Relaxed point defects in CdZn2Se3 (Cc)

Each is one defect in a periodic cell, named by the atoms that it adds and removes. Nearby atoms may have rearranged, and its site needn't be the most stable one. Unless it was free, the lattice is the bulk crystal's, which may come from another functional.

Se in place of one Zn atom (Cd16Se49Zn31, charge +2), relaxed in r2SCAN+rVV10:
96
Lattice="4.639 0 -13.3395 -14.1693 0 -0.0129 -7.0847 12.3176 -0.0064" pbc="T T T"
Cd -9.578 0.952 -13.313
Zn 1.057 2.908 -13.266
Zn -5.896 3.014 -13.293
Se -9.526 5.132 -13.332
Zn -2.439 5.129 -13.306
Cd -5.882 7.229 -13.322
Cd -13.131 7.351 -13.31
Zn -2.433 9.175 -13.305
Zn -9.571 9.271 -13.297
Zn -13.073 11.305 -13.32
Zn -5.991 11.283 -13.315
Se -5.892 2.92 -10.867
Se -2.565 5.149 -10.876
Se -9.426 9.117 -10.875
Se -2.349 9.09 -10.864
Se -13.173 11.311 -10.888
Se -6.087 11.317 -10.884
Se 1.162 2.933 -10.843
Se -9.458 1.135 -10.721
Se -2.383 1.159 -10.733
Se -9.67 5.143 -10.73
Se -13.033 7.309 -10.712
Se -5.931 7.326 -10.718
Zn -7.139 1.008 -9.982
Zn -0.085 0.999 -9.979
Zn -3.595 3.126 -9.976
Cd -7.066 5.085 -9.983
Cd -0.1 5.087 -9.988
Zn -3.601 7.182 -9.99
Zn -10.739 7.297 -9.966
Zn -14.239 9.314 -9.983
Zn -7.137 9.316 -9.972
Cd -3.611 11.229 -10.004
Cd -10.696 11.271 -10.016
Zn -10.749 3.021 -9.95
Se -7.246 1.001 -7.553
Se -3.713 7.165 -7.552
Se -0.166 1.003 -7.546
Se -10.598 3.214 -7.527
Se -3.528 3.22 -7.539
Se -10.787 7.172 -7.545
Se -14.144 9.384 -7.542
Se -7.05 9.392 -7.535
Se -14.183 4.997 -7.39
Se -7.099 4.998 -7.375
Se -17.714 11.156 -7.404
Se -10.625 11.165 -7.405
Cd -11.857 1.047 -6.695
Cd -4.765 1.06 -6.69
Zn -1.244 3.009 -6.693
Zn -11.863 5.141 -6.705
Zn -4.767 5.143 -6.681
Cd -15.401 7.229 -6.715
Cd -8.296 7.244 -6.687
Zn -11.857 9.205 -6.683
Zn -4.763 9.179 -6.659
Zn -15.4 11.302 -6.692
Zn -8.314 11.302 -6.678
Zn -8.3 3.002 -6.65
Se -11.93 5.148 -4.25
Se -8.201 2.924 -4.202
Se -1.144 2.918 -4.226
Se -4.87 5.144 -4.22
Se -11.742 9.11 -4.224
Se -4.672 9.088 -4.208
Se -15.497 11.319 -4.243
Se -8.414 11.302 -4.23
Se -11.778 1.128 -4.065
Se -4.697 1.142 -4.067
Se -15.34 7.332 -4.082
Se -8.238 7.306 -4.065
Zn -13.01 3.118 -3.494
Cd -2.365 5.095 -3.465
Zn -13.01 7.183 -3.486
Zn -2.388 0.999 -3.351
Cd -9.443 5.08 -3.373
Zn -16.565 9.324 -3.361
Cd -5.942 11.227 -3.361
Cd -13.022 11.252 -3.371
Zn -9.456 1.018 -3.344
Zn -5.909 3.11 -3.337
Zn -5.922 7.175 -3.345
Zn -9.449 9.28 -3.334
Se -12.874 3.09 -0.963
Se -13.038 7.29 -0.967
Se -9.556 0.996 -0.889
Se -2.487 0.983 -0.896
Se -5.806 3.237 -0.871
Se -6.031 7.147 -0.888
Se -16.456 9.405 -0.897
Se -9.354 9.395 -0.875
Se -16.552 5.004 -0.737
Se -9.393 4.992 -0.743
Se -20.012 11.135 -0.749
Se -12.938 11.169 -0.744
Cd -7.073 1.073 -0.006

One interstitial Cd atom (Cd17Se48Zn32, charge +2), relaxed in r2SCAN+rVV10:
97
Lattice="4.639 0 -13.3395 -14.1693 0 -0.0129 -7.0847 12.3176 -0.0064" pbc="T T T"
Zn -5.963 3.038 -13.344
Zn -2.463 5.135 -13.344
Cd -15.547 11.313 -11.621
Se 1.171 2.934 -10.885
Se -5.877 2.971 -10.888
Se -9.622 5.163 -10.907
Se -2.548 5.158 -10.891
Se -9.426 9.054 -10.899
Se -6.172 11.306 -10.915
Se -2.374 1.197 -10.752
Se -12.996 7.276 -10.753
Se -2.378 9.02 -10.846
Se -13.035 11.318 -10.843
Se -9.508 1.199 -10.711
Se -5.946 7.314 -10.75
Zn -0.072 1.04 -9.973
Zn -3.599 3.148 -9.963
Zn -10.804 3.298 -9.953
Cd -7.16 5.093 -9.994
Cd -0.081 5.081 -9.989
Zn -10.689 7.173 -9.979
Zn -7.158 9.267 -9.967
Zn -7.082 1.137 -9.913
Zn -3.724 7.027 -9.91
Zn -14.135 9.196 -9.9
Cd -10.43 11.248 -9.94
Cd -3.833 11.213 -9.844
Se -10.789 7.158 -7.553
Se -7.259 1.01 -7.52
Se -0.172 1.004 -7.54
Se -10.595 3.226 -7.541
Se -3.511 3.223 -7.528
Se -3.705 7.148 -7.51
Se -14.143 9.373 -7.502
Se -7.063 9.385 -7.527
Se -14.169 4.992 -7.398
Se -7.086 5.005 -7.389
Se -10.655 11.16 -7.359
Se -17.717 11.155 -7.307
Cd -11.869 1.099 -6.685
Cd -4.767 1.087 -6.665
Zn -11.859 5.145 -6.667
Cd -15.387 7.199 -6.668
Cd -8.312 7.222 -6.681
Zn -8.323 11.3 -6.67
Zn -8.306 3.045 -6.641
Zn -1.226 3.026 -6.646
Zn -4.778 5.11 -6.644
Zn -4.787 9.147 -6.637
Zn -11.842 9.156 -6.642
Zn -15.379 11.296 -6.643
Se -8.223 2.939 -4.202
Se -1.134 2.934 -4.2
Se -4.873 5.143 -4.212
Se -11.946 5.167 -4.232
Se -11.769 9.094 -4.202
Se -4.662 9.075 -4.185
Se -15.498 11.306 -4.214
Se -8.459 11.311 -4.223
Se -11.774 1.196 -4.063
Se -4.727 1.159 -4.054
Se -15.336 7.305 -4.06
Se -8.247 7.314 -4.067
Cd -5.935 11.276 -3.618
Zn -2.413 1.039 -3.356
Zn -13.02 3.174 -3.362
Cd -9.469 5.096 -3.363
Cd -2.393 5.083 -3.357
Zn -5.938 7.161 -3.355
Cd -13.014 11.248 -3.359
Zn -9.455 1.018 -3.346
Zn -5.938 3.137 -3.323
Zn -13.018 7.177 -3.347
Zn -16.534 9.282 -3.339
Zn -9.484 9.269 -3.346
Se -9.553 1.025 -0.897
Se -2.537 1.01 -0.901
Se -5.844 3.234 -0.871
Se -12.879 3.279 -0.898
Se -6.001 7.132 -0.9
Se -13.104 7.164 -0.903
Se -16.441 9.353 -0.881
Se -9.399 9.383 -0.886
Se -20.012 11.16 -0.874
Se -16.481 4.99 -0.746
Se -9.403 5.007 -0.738
Se -12.956 11.159 -0.736
Cd -14.243 1.216 -0.15
Zn -7.135 9.085 -0.101
Zn -17.595 11.297 -0.063
Cd -7.068 1.07 -0.037
Zn -3.565 3.049 -0.005
Zn -14.176 5.161 -0.021
Cd -17.695 7.201 -0.035
Cd -10.633 7.213 -0.033
Zn -14.145 9.172 -0.016
Zn -10.649 11.294 -0.024

Se in place of one Cd atom (Cd15Se49Zn32, charge +2), relaxed in r2SCAN+rVV10:
96
Lattice="4.639 0 -13.3395 -14.1693 0 -0.0129 -7.0847 12.3176 -0.0064" pbc="T T T"
Se -9.506 1.052 -13.336
Cd -2.431 1.07 -13.334
Zn -5.898 3.008 -13.301
Zn 1.07 3.103 -13.287
Zn -2.45 5.141 -13.331
Zn -9.598 5.211 -13.297
Cd -13.093 7.239 -13.347
Cd -6.009 7.211 -13.339
Zn -2.533 9.119 -13.288
Zn -9.528 9.177 -13.312
Zn -6.018 11.226 -13.294
Zn -12.983 11.302 -13.315
Se 1.157 2.937 -10.858
Se -5.877 2.967 -10.872
Se -9.61 5.179 -10.877
Se -2.555 5.155 -10.889
Se -9.431 9.091 -10.869
Se -2.329 9.072 -10.864
Se -13.146 11.28 -10.895
Se -6.115 11.315 -10.872
Se -9.454 1.143 -10.84
Se -2.392 1.159 -10.719
Se -12.998 7.302 -10.733
Se -5.913 7.329 -10.73
Zn -7.016 1.012 -10.029
Zn -0.092 1.017 -9.965
Zn -3.583 3.142 -9.971
Zn -10.755 3.229 -10.029
Cd -7.123 5.124 -10.004
Cd -0.089 5.11 -9.997
Zn -10.691 7.199 -9.976
Zn -3.61 7.167 -9.977
Zn -14.208 9.266 -9.979
Zn -7.151 9.276 -9.971
Cd -3.661 11.148 -10.009
Cd -10.661 11.243 -10.002
Se -7.261 1.013 -7.606
Se -10.587 3.195 -7.588
Se -0.185 1.011 -7.533
Se -3.528 3.221 -7.529
Se -10.796 7.145 -7.542
Se -3.71 7.179 -7.541
Se -14.13 9.374 -7.545
Se -7.055 9.389 -7.533
Se -14.178 4.999 -7.399
Se -7.078 5.025 -7.398
Se -17.703 11.185 -7.418
Se -10.648 11.153 -7.386
Cd -11.874 1.073 -6.686
Cd -4.769 1.065 -6.678
Zn -8.287 3.049 -6.693
Zn -1.243 3.036 -6.669
Zn -11.863 5.115 -6.686
Zn -4.762 5.148 -6.679
Cd -15.393 7.225 -6.696
Cd -8.31 7.239 -6.688
Zn -11.846 9.162 -6.653
Zn -4.768 9.199 -6.657
Zn -15.374 11.295 -6.7
Zn -8.328 11.295 -6.689
Se -15.477 11.325 -4.25
Se -8.193 2.933 -4.236
Se -1.143 2.95 -4.203
Se -11.956 5.125 -4.218
Se -4.87 5.165 -4.23
Se -11.762 9.082 -4.205
Se -4.668 9.108 -4.192
Se -8.424 11.296 -4.228
Se -11.775 1.154 -4.057
Se -15.328 7.324 -4.073
Se -8.247 7.307 -4.065
Se -4.695 1.153 -4.036
Zn -9.44 1.028 -3.358
Zn -2.362 1.017 -3.388
Zn -13.029 3.109 -3.376
Cd -9.456 5.075 -3.374
Cd -2.396 5.116 -3.368
Zn -13.015 7.167 -3.359
Zn -16.53 9.316 -3.359
Cd -13.007 11.234 -3.357
Cd -5.94 11.262 -3.406
Zn -5.911 3.155 -3.336
Zn -5.933 7.178 -3.349
Zn -9.479 9.269 -3.349
Se -9.548 1.002 -0.9
Se -2.494 1.009 -0.856
Se -5.828 3.223 -0.874
Se -13.121 7.152 -0.9
Se -6.038 7.182 -0.892
Se -16.456 9.375 -0.893
Se -9.402 9.365 -0.883
Se -12.915 3.242 -0.834
Se -16.507 5.026 -0.75
Se -9.409 5.005 -0.743
Se -20.038 11.155 -0.705
Se -12.946 11.165 -0.73

One Zn vacancy (Cd16Se48Zn31, charge -2), relaxed in r2SCAN+rVV10:
95
Lattice="4.639 0 -13.3395 -14.1693 0 -0.0129 -7.0847 12.3176 -0.0064" pbc="T T T"
Cd -2.454 1.08 -13.341
Zn -6.017 3.035 -13.313
Zn -2.449 5.139 -13.312
Cd -13.059 7.195 -13.33
Cd -6.001 7.232 -13.332
Zn -9.524 9.193 -13.323
Zn -2.439 9.19 -13.311
Zn -13.09 11.299 -13.339
Zn -5.973 11.319 -13.325
Cd -9.532 1.084 -13.192
Zn 1.073 3.01 -13.221
Zn -9.517 5.164 -13.228
Se -5.919 2.944 -10.863
Se -9.74 5.031 -10.859
Se -2.522 5.15 -10.865
Se -9.429 9.106 -10.874
Se -2.372 9.103 -10.861
Se -13.191 11.307 -10.894
Se -6.067 11.323 -10.885
Se 1.331 2.9 -10.847
Se -2.401 1.154 -10.723
Se -13.008 7.298 -10.717
Se -5.934 7.292 -10.714
Se -9.549 1.335 -10.637
Zn -7.268 1.016 -10.051
Zn -0.037 1.107 -10.063
Cd 0.019 4.972 -10.062
Cd -7.295 5.084 -10.065
Zn -10.632 7.099 -10.068
Cd -3.521 11.372 -10.071
Zn -3.631 3.139 -10.008
Zn -3.61 7.171 -10.008
Zn -14.232 9.271 -10.022
Zn -7.119 9.311 -10.027
Cd -10.707 11.245 -10.032
Se -10.572 3.254 -7.69
Se -7.267 1.023 -7.559
Se -0.15 1.008 -7.572
Se -10.8 7.16 -7.581
Se -3.705 7.176 -7.552
Se -14.145 9.389 -7.551
Se -7.06 9.378 -7.552
Se -3.505 3.23 -7.539
Se -14.139 5.006 -7.418
Se -7.088 4.988 -7.414
Se -17.73 11.183 -7.426
Se -10.632 11.167 -7.397
Cd -11.791 1.185 -6.757
Cd -4.794 1.077 -6.697
Zn -8.42 3.04 -6.669
Zn -1.195 3.03 -6.679
Zn -11.778 5.05 -6.689
Zn -4.786 5.144 -6.691
Cd -15.375 7.207 -6.712
Cd -8.321 7.204 -6.72
Zn -11.841 9.165 -6.692
Zn -4.759 9.211 -6.679
Zn -15.413 11.316 -6.699
Zn -8.299 11.316 -6.694
Se -8.212 2.936 -4.195
Se -1.122 2.939 -4.21
Se -4.862 5.147 -4.227
Se -11.954 5.156 -4.22
Se -11.759 9.101 -4.217
Se -4.679 9.097 -4.204
Se -15.496 11.311 -4.23
Se -8.41 11.316 -4.232
Se -11.794 1.159 -4.095
Se -4.688 1.166 -4.061
Se -15.331 7.319 -4.076
Se -8.245 7.317 -4.076
Cd -13.009 11.26 -3.357
Zn -9.485 1.025 -3.336
Zn -2.367 1.029 -3.3
Zn -12.997 3.133 -3.304
Zn -5.929 3.136 -3.309
Cd -9.474 5.089 -3.346
Cd -2.381 5.086 -3.314
Zn -13.009 7.176 -3.333
Zn -5.927 7.17 -3.331
Zn -16.551 9.292 -3.327
Zn -9.461 9.301 -3.328
Cd -5.925 11.266 -3.341
Se -9.578 1.014 -0.882
Se -2.464 1.018 -0.869
Se -12.938 3.227 -0.86
Se -5.838 3.229 -0.864
Se -13.113 7.18 -0.891
Se -6.021 7.169 -0.877
Se -16.467 9.377 -0.868
Se -9.376 9.38 -0.869
Se -16.483 4.984 -0.72
Se -9.406 5.009 -0.719
Se -20.05 11.179 -0.731
Se -12.942 11.173 -0.732

One Cd vacancy (Cd15Se48Zn32, charge -2), relaxed in r2SCAN+rVV10:
95
Lattice="4.639 0 -13.3395 -14.1693 0 -0.0129 -7.0847 12.3176 -0.0064" pbc="T T T"
Zn -9.53 9.185 -13.345
Se -9.451 1.195 -11.065
Se -5.899 2.918 -10.892
Se 1.211 2.929 -10.874
Se -9.638 5.144 -10.905
Se -2.55 5.16 -10.888
Se -9.434 9.095 -10.875
Se -2.355 9.125 -10.883
Se -13.183 11.329 -10.902
Se -6.061 11.311 -10.905
Se -2.367 1.157 -10.727
Se -13.014 7.319 -10.738
Se -5.921 7.312 -10.732
Zn -7.292 1.032 -10.062
Zn -10.603 3.023 -10.051
Cd -7.153 5.07 -10.054
Cd -3.516 11.408 -10.111
Zn -0.036 1.011 -10.011
Zn -3.623 3.127 -10.014
Cd -0.052 5.067 -10.026
Zn -10.687 7.159 -10.025
Zn -3.586 7.218 -10.019
Zn -14.234 9.311 -10.029
Zn -7.124 9.317 -10.018
Cd -10.71 11.256 -10.032
Se -7.252 1.008 -7.576
Se -10.592 3.21 -7.563
Se -10.794 7.156 -7.557
Se -3.706 7.175 -7.552
Se -14.134 9.379 -7.551
Se -0.163 1.004 -7.55
Se -3.503 3.222 -7.541
Se -7.053 9.383 -7.544
Se -17.707 11.168 -7.465
Se -14.169 4.999 -7.399
Se -7.084 5.001 -7.406
Se -10.618 11.159 -7.395
Cd -11.841 1.057 -6.667
Cd -4.777 1.068 -6.667
Zn -8.312 3.015 -6.659
Zn -11.842 5.113 -6.655
Zn -4.763 5.14 -6.671
Cd -15.39 7.226 -6.683
Cd -8.304 7.226 -6.679
Zn -11.844 9.178 -6.655
Zn -4.753 9.212 -6.656
Zn -15.403 11.306 -6.691
Zn -1.215 3.013 -6.615
Zn -8.301 11.299 -6.63
Se -8.207 2.934 -4.2
Se -1.111 2.915 -4.175
Se -11.952 5.136 -4.208
Se -4.853 5.154 -4.214
Se -11.749 9.095 -4.197
Se -4.679 9.133 -4.194
Se -15.483 11.314 -4.232
Se -8.389 11.328 -4.195
Se -11.793 1.151 -4.054
Se -15.329 7.31 -4.059
Se -8.241 7.317 -4.056
Se -4.672 1.16 -4.042
Zn -9.482 1.019 -3.315
Zn -5.913 3.126 -3.303
Cd -9.469 5.091 -3.335
Cd -2.36 5.06 -3.319
Zn -13 7.171 -3.322
Zn -5.908 7.191 -3.329
Zn -16.55 9.296 -3.32
Zn -9.448 9.32 -3.302
Cd -13 11.265 -3.34
Zn -2.365 1.019 -3.164
Zn -12.994 3.127 -3.181
Cd -5.931 11.268 -3.161
Se -9.581 1 -0.876
Se -5.806 3.218 -0.854
Se -13.121 7.148 -0.878
Se -6.028 7.179 -0.885
Se -16.47 9.394 -0.87
Se -9.363 9.391 -0.858
Se -2.231 1.001 -0.773
Se -13.034 3.014 -0.789
Se -16.477 4.99 -0.717
Se -9.41 4.991 -0.717
Se -12.929 11.162 -0.722
Se -20.164 11.378 -0.608
Cd -7.099 1.066 -0.026
Zn -3.463 2.911 -0.03
Zn -10.75 3.024 -0.042
Zn -14.102 5.019 -0.043
Zn -7.083 5.14 -0.014
Cd -17.701 7.21 -0.039
Cd -10.62 7.24 -0.036
Zn -6.996 9.289 -0.036
Zn -17.849 11.29 -0.048
Zn -10.57 11.412 -0.047
